Relaxed crystal structures

Mo3Ga2 (P4/mbm), relaxed in r2SCAN:
{"group": "P4/mbm", "cell": {"a": 6.72, "c": 3.352}, "sites": [["Mo", "2a", 0, 0, 0], ["Mo", "4h", 0.1709, 0.6709, 0.5], ["Ga", "4g", 0.3701, 0.8701, 0]]}

Mo2GaB2 (P4/mbm), relaxed in r2SCAN:
{"group": "P4/mbm", "cell": {"a": 5.865, "c": 3.178}, "sites": [["Ga", "2a", 0, 0, 0], ["Mo", "4h", 0.1749, 0.6749, 0.5], ["B", "4g", 0.3905, 0.8905, 0]]}

Mo2AlGe2 (P4/mbm), relaxed in r2SCAN:
{"group": "P4/mbm", "cell": {"a": 6.767, "c": 3.321}, "sites": [["Al", "2a", 0, 0, 0], ["Mo", "4h", 0.1583, 0.6583, 0.5], ["Ge", "4g", 0.3612, 0.8612, 0]]}

Mo2RuB2 (P4/mbm), relaxed in LDA:
{"group": "P4/mbm", "cell": {"a": 5.878, "c": 3.088}, "sites": [["Ru", "2a", 0, 0, 0], ["Mo", "4h", 0.1718, 0.6718, 0.5], ["B", "4g", 0.388, 0.888, 0]]}

Mo2FeB2 (P4/mbm), relaxed in LDA:
{"group": "P4/mbm", "cell": {"a": 5.658, "c": 3.122}, "sites": [["Fe", "2a", 0, 0, 0], ["Mo", "4h", 0.178, 0.678, 0.5], ["B", "4g", 0.3862, 0.8862, 0]]}

Mo3Be2 (P4/mbm), relaxed in r2SCAN:
{"group": "P4/mbm", "cell": {"a": 6.22, "c": 3.205}, "sites": [["Mo", "2a", 0, 0, 0], ["Mo", "4h", 0.1772, 0.6772, 0.5], ["Be", "4g", 0.3823, 0.8823, 0]]}

TaMo2B2 (P4/mbm), relaxed in LDA:
{"group": "P4/mbm", "cell": {"a": 6.028, "c": 3.136}, "sites": [["Ta", "2a", 0, 0, 0], ["Mo", "4h", 0.1742, 0.6742, 0.5], ["B", "4g", 0.3901, 0.8901, 0]]}
